Relaxed surfaces of La2Hf2O7 (Fd-3m)

Miller indices refer to the conventional cell with roughly a = 10.8 Å. A slab's termination, or an adsorbate's site, needn't be the most stable one. Unless it was free, the lattice is the bulk crystal's, which may come from another functional.

A (110) slab (12 Hf, 12 La and 42 O atoms), relaxed in r2SCAN+rVV10:
66
Lattice="7.5978 0 0 0 10.7449 0 0 0 27.7162" pbc="T T F"
O 0.204 6.777 7.994
O 3.595 6.777 7.994
La 5.698 8.219 8.2
Hf 1.899 7.884 8.334
O 0.425 9.401 8.547
O 3.374 9.401 8.547
O 5.698 10.114 9.824
La 3.816 5.371 9.979
La 7.58 5.371 9.979
O 5.698 6.933 10.029
O 1.899 0.749 10.107
O 5.698 3.822 10.054
O 1.899 4.151 10.064
O 1.899 7.206 10.143
Hf 0.092 10.566 10.163
Hf 3.707 10.566 10.163
O 4.168 1.324 11.527
O 7.229 1.324 11.527
O 0.303 9.324 11.647
O 3.496 9.324 11.647
La 1.899 2.673 11.782
Hf 5.698 2.74 11.801
La 5.698 7.924 12.072
Hf 1.899 7.954 12.07
O 4.116 3.966 12.301
O 7.28 3.966 12.301
O 0.332 6.678 12.331
O 3.467 6.678 12.331
La 3.863 0.171 13.858
La 7.534 0.171 13.858
O 1.899 1.397 13.858
O 5.698 1.859 13.858
O 1.899 4.533 13.858
Hf 0.008 5.242 13.858
Hf 3.791 5.242 13.858
O 5.698 6.19 13.858
O 1.899 8.932 13.858
O 5.698 9.447 13.858
O 4.116 3.966 15.415
O 7.28 3.966 15.415
O 0.332 6.678 15.385
O 3.467 6.678 15.385
La 5.698 7.924 15.644
Hf 1.899 7.954 15.646
La 1.899 2.673 15.935
Hf 5.698 2.74 15.916
O 0.303 9.324 16.069
O 3.496 9.324 16.069
O 4.168 1.324 16.189
O 7.229 1.324 16.189
O 1.899 0.749 17.609
O 1.899 7.206 17.573
Hf 0.092 10.566 17.554
Hf 3.707 10.566 17.554
O 5.698 3.822 17.662
O 1.899 4.151 17.652
La 3.816 5.371 17.737
La 7.58 5.371 17.737
O 5.698 6.933 17.687
O 5.698 10.114 17.892
O 0.425 9.401 19.169
O 3.374 9.401 19.169
Hf 1.899 7.884 19.382
La 5.698 8.219 19.516
O 0.204 6.777 19.722
O 3.595 6.777 19.722

A (331) slab (20 Hf, 20 La and 70 O atoms), relaxed in r2SCAN+rVV10 with the first 44 atoms held:
110
Lattice="7.5978 0 0 3.7989 16.5591 0 0 0 27.8551" pbc="T T F"
O 1.899 1.711 11.628
Hf 3.799 0.872 11.826
Hf 7.598 0.872 11.826
La 5.698 9.151 11.826
Hf 9.497 9.151 11.826
O 5.698 0.032 12.024
O 3.459 7.922 12.465
O 7.938 7.922 12.465
O 5.698 13.976 12.64
O 9.497 13.509 12.75
O 4.139 2.537 13.036
O 7.258 2.537 13.036
La 1.899 3.922 13.058
Hf 5.698 3.922 13.058
O 4.139 5.307 13.081
O 7.258 5.307 13.081
La 3.799 12.201 13.058
La 7.598 12.201 13.058
O 5.698 10.894 13.366
O 9.497 10.426 13.477
O 4.139 16.481 13.652
O 7.258 16.481 13.652
O 5.698 7.812 14.093
Hf 3.799 6.972 14.291
Hf 7.598 6.972 14.291
Hf 5.698 15.252 14.291
La 9.497 15.252 14.291
O 1.899 6.133 14.489
O 4.139 14.022 14.93
O 7.258 14.022 14.93
O 5.698 3.518 15.105
O 1.899 3.05 15.215
La 3.799 1.743 15.523
La 7.598 1.743 15.523
O 3.459 8.637 15.501
O 7.938 8.637 15.501
La 5.698 10.023 15.523
Hf 9.497 10.023 15.523
O 3.459 11.408 15.546
O 7.938 11.408 15.546
O 5.698 0.436 15.831
O 5.698 16.527 15.942
O 4.139 6.023 16.117
O 7.258 6.023 16.117
O 1.899 1.253 7.824
La 5.698 8.473 8.04
O 3.604 7.192 8.121
O 7.793 7.192 8.121
O 3.357 9.837 8.087
O 8.04 9.837 8.087
Hf 9.497 8.287 8.234
O 9.497 15.419 8.42
La 3.942 16.436 8.394
La 7.455 16.436 8.394
O 5.698 14.892 8.57
O 4.044 4.185 8.861
O 7.353 4.185 8.861
O 9.497 12.165 9.207
La 1.899 3.055 9.277
O 5.698 10.69 9.311
Hf 3.707 11.261 9.433
Hf 7.69 11.261 9.433
Hf 5.698 3.249 9.488
O 4.257 1.686 9.907
O 7.14 1.686 9.907
O 5.698 7.599 10.123
O 1.899 7.928 10.154
La 3.8 6.105 10.378
La 7.597 6.105 10.378
O 4.129 12.979 10.518
O 7.267 12.979 10.518
La 9.497 14.338 10.503
Hf 5.698 14.319 10.585
O 4.157 15.723 10.667
O 7.239 15.723 10.667
O 1.899 4.848 10.847
O 5.698 4.434 11.007
O 3.486 10.351 11.148
O 7.911 10.351 11.148
O 9.497 13.981 16.585
Hf 3.799 13.062 16.841
Hf 7.597 13.062 16.841
La 1.899 4.86 16.885
Hf 5.698 4.909 16.859
O 5.698 12.243 17.025
O 4.101 3.537 17.466
O 7.295 3.537 17.466
O 9.497 9.547 17.524
O 5.698 9.304 17.682
O 3.76 0.863 17.769
O 7.636 0.863 17.769
O 4.212 14.798 17.93
O 7.184 14.798 17.93
La 9.497 15.909 17.937
Hf 5.698 16.173 17.946
La 3.818 7.84 18.046
La 7.579 7.84 18.046
O 1.899 6.642 18.247
O 5.698 6.266 18.352
O 3.329 12.066 18.512
O 8.068 12.066 18.512
Hf 3.662 2.369 19.009
Hf 7.735 2.369 19.009
O 1.899 3.484 19.047
Hf 9.497 10.646 19.109
La 5.698 10.969 19.168
O 1.899 1.002 19.509
O 5.698 2.157 19.588
O 3.619 9.67 19.695
O 7.778 9.67 19.695

A (221) slab (24 Hf, 24 La and 84 O atoms), relaxed in r2SCAN+rVV10 with the first 56 atoms held:
132
Lattice="7.5978 0 0 0 22.7934 0 0 0 28.0156" pbc="T T F"
O 5.698 5.879 11.722
O 4.139 12.143 11.882
O 7.258 12.143 11.882
Hf 0 5.065 12.01
Hf 3.799 5.065 12.01
La 0 16.462 12.01
La 3.799 16.462 12.01
O 0.34 20.781 12.137
O 3.459 20.781 12.137
O 1.899 4.252 12.297
O 1.899 15.196 12.457
O 5.698 14.743 12.617
O 0.34 9.611 12.778
O 3.459 9.611 12.778
Hf 1.899 8.231 12.905
La 5.698 8.231 12.905
Hf 1.899 19.628 12.905
La 5.698 19.628 12.905
O 0.34 6.851 13.032
O 3.459 6.851 13.032
O 5.698 1.719 13.192
O 1.899 1.266 13.353
O 1.899 12.21 13.513
O 0.34 18.475 13.673
O 3.459 18.475 13.673
La 0 0 13.8
La 3.799 0 13.8
Hf 0 11.397 13.8
Hf 3.799 11.397 13.8
O 4.139 4.319 13.928
O 7.258 4.319 13.928
O 5.698 10.583 14.088
O 5.698 21.527 14.248
O 1.899 21.074 14.408
O 4.139 15.942 14.568
O 7.258 15.942 14.568
La 1.899 3.166 14.696
Hf 5.698 3.166 14.696
La 1.899 14.562 14.696
Hf 5.698 14.562 14.696
O 4.139 13.183 14.823
O 7.258 13.183 14.823
O 1.899 8.051 14.983
O 5.698 7.598 15.143
O 5.698 18.542 15.304
O 4.139 2.013 15.464
O 7.258 2.013 15.464
La 0 6.332 15.591
La 3.799 6.332 15.591
Hf 0 17.728 15.591
Hf 3.799 17.728 15.591
O 0.34 10.65 15.719
O 3.459 10.65 15.719
O 1.899 16.915 15.879
O 1.899 5.065 16.039
O 5.698 4.612 16.199
O 1.899 5.417 7.899
O 5.698 5.133 8.019
La 0.061 4.095 8.486
La 3.738 4.095 8.486
O 0.205 8.159 8.733
O 3.594 8.159 8.733
O 1.899 2.608 8.917
O 5.698 2.173 8.987
Hf 1.899 7.135 9.199
La 5.698 7.131 9.232
O 5.698 11.721 9.689
O 1.899 21.688 9.698
O 1.899 11.395 9.811
O 5.698 21.047 10.072
O 0.411 5.744 10.161
O 3.388 5.744 10.161
La 3.823 10.251 10.204
La 7.574 10.251 10.204
Hf 0.024 21.575 10.397
Hf 3.775 21.575 10.397
O 4.017 14.576 10.537
O 7.38 14.576 10.537
O 5.698 8.874 10.787
Hf 5.698 1.993 10.874
O 1.899 8.275 10.915
Hf 5.698 13.38 10.938
La 1.899 2.126 10.996
La 1.899 13.33 11.011
O 4.14 3.235 11.068
O 7.256 3.235 11.068
O 4.046 0.485 11.222
O 7.351 0.485 11.222
O 1.899 18.275 11.473
O 5.698 17.865 11.684
La 5.698 9.702 16.263
Hf 1.899 20.856 16.321
Hf 1.899 9.572 16.354
O 0.318 19.635 16.541
O 3.481 19.635 16.541
La 5.698 20.638 16.532
O 0.427 22.311 16.552
O 3.372 22.311 16.552
O 5.698 14.273 16.852
O 1.899 14.04 17.07
Hf 3.875 1.338 17.272
Hf 7.522 1.338 17.272
O 1.899 2.016 17.277
O 0.32 8.324 17.257
O 3.479 8.324 17.257
O 4.245 17.024 17.445
O 7.152 17.024 17.445
O 5.698 0.534 17.683
La 3.808 12.799 17.691
La 7.589 12.799 17.691
O 1.899 10.926 17.981
O 5.698 11.25 18.009
Hf 5.698 4.372 18.129
Hf 5.698 15.704 18.169
La 1.899 15.995 18.188
O 4.152 5.695 18.294
O 7.244 5.695 18.294
O 4.169 3.013 18.431
O 7.228 3.013 18.431
La 1.899 4.418 18.39
O 3.994 14.827 18.924
O 7.402 14.827 18.924
Hf 0.092 7.628 19.053
Hf 3.707 7.628 19.053
O 5.698 8.036 19.316
O 1.899 6.622 19.402
Hf 1.899 10.721 19.91
O 0.182 11.807 19.983
O 3.617 11.807 19.983
La 5.698 10.541 20.134
O 0.474 9.17 20.208
O 3.325 9.17 20.208

A (531) slab (24 Hf, 24 La and 84 O atoms), relaxed in r2SCAN+rVV10 with the first 50 atoms held:
132
Lattice="13.1598 0 0 -2.1933 12.9757 0 0 0 27.4455" pbc="T T F"
O 7.48 4.8 11.632
O -0.9 9.143 11.598
O 3.486 12.625 11.727
O 6.972 2.092 11.923
O 12.259 0.246 12.052
O 10.967 6.303 12.134
O 1.801 10.513 12.344
La 4.387 1.854 12.361
Hf 10.967 1.854 12.361
O 4.779 6.17 12.377
La 3.29 8.342 12.361
La 9.87 8.342 12.361
O 8.773 10.381 12.588
O 9.674 3.462 12.669
O 1.801 1.616 12.798
O 3.094 4.059 12.994
O 7.48 7.54 13.123
O -0.9 11.883 13.09
Hf 1.097 3.522 13.269
Hf 7.677 3.522 13.269
Hf 0 10.01 13.269
La 6.58 10.01 13.269
O 0.9 8.137 13.448
O 5.679 12.48 13.414
O 12.259 2.985 13.544
O 0.392 5.428 13.739
O 5.679 3.582 13.869
O 4.387 9.639 13.95
O 10.574 0.874 14.16
Hf 4.387 5.19 14.177
La 10.967 5.19 14.177
O 11.359 9.506 14.193
La 3.29 11.678 14.177
La 9.87 11.678 14.177
O 4.387 0.741 14.404
O 3.094 6.798 14.485
O 8.381 4.952 14.614
O 9.674 7.395 14.81
O 7.873 2.244 14.906
O 0.9 10.876 14.939
La 2.193 0.371 15.085
Hf 8.773 0.371 15.085
Hf 1.097 6.859 15.085
Hf 7.677 6.859 15.085
O 1.293 2.841 15.231
O 7.48 11.473 15.264
O 5.679 6.322 15.36
O 6.972 8.765 15.556
O -0.9 6.919 15.685
O 0 0 15.766
La 13.08 0.38 8.042
O 12.294 2.414 8.005
O 8.919 12.745 8.438
La 1.744 8.649 8.713
O 7.066 10.055 8.802
O 2.312 12.869 8.754
O 1.974 3.829 8.855
O -0.389 8.255 8.857
La 3.101 1.641 8.951
La 9.909 1.742 9.009
O 8.795 3.74 8.952
O 7.632 1.061 9.513
Hf 0.027 3.538 9.54
O 3.479 10.105 9.638
O 0.775 10.491 9.557
O 12.211 5.294 9.65
La 6.729 3.407 9.801
O 5.597 5.602 9.839
Hf -1.215 9.801 9.816
Hf 5.501 9.92 9.832
O 0.871 1.532 9.891
O -1.705 11.836 9.856
O 10.031 9.44 10.092
La 8.628 11.218 10.206
O 4.405 2.889 10.259
La 9.879 5.155 10.408
Hf 2.202 11.736 10.352
O 2.205 7.235 10.477
O 11.438 2.791 10.586
La 3.376 5.024 10.567
O 8.49 7.042 10.631
O 3.065 0.217 10.937
O 6.129 11.25 11.073
O 9.664 0.724 11.24
O 5.601 8.528 11.202
O 0.904 4.233 11.335
Hf 6.659 6.64 11.316
Hf 7.659 0.274 11.352
La 0.015 6.536 11.399
Hf 1.026 0.193 11.488
La 12.068 2.068 15.84
La 5.549 2.203 15.949
Hf 10.983 8.537 15.921
O 3.857 4.208 15.959
O 6.915 0.017 16.104
O 11.068 4.187 16.282
La 4.395 8.491 16.255
O 9.684 10.127 16.297
O 1.708 8.377 16.358
O 1.193 5.478 16.653
Hf 1.112 10.195 16.738
O 9.751 1.383 16.846
O 3.037 10.829 16.82
La 8.73 3.816 16.936
O 3.099 1.699 16.976
Hf 2.137 3.743 16.993
Hf 7.604 10.108 17
O 7.954 6.178 17.058
O -0.852 9.69 17.057
O 6.585 3.47 17.469
O 5.668 10.458 17.476
O 0.277 12.045 17.546
La 12.134 5.568 17.728
O 10.659 7.549 17.739
La 10.884 11.521 17.727
Hf 4.496 12.063 17.819
La 5.021 5.255 17.9
O 12.249 0.777 17.956
O 4.522 7.323 18.041
O 0.167 3.334 18.11
O 8.486 11.627 18.235
O 8.091 8.742 18.412
Hf 3.159 0.581 18.545
Hf 8.987 6.974 18.463
Hf 10.058 0.472 18.613
O 3.191 4.019 18.599
O 5.038 0.05 18.675
O 8.15 0.044 18.833
O 9.863 5.179 18.788
Hf -0.246 1.865 19.354
O 1.449 0.853 19.655
O 11.06 1.579 20.032
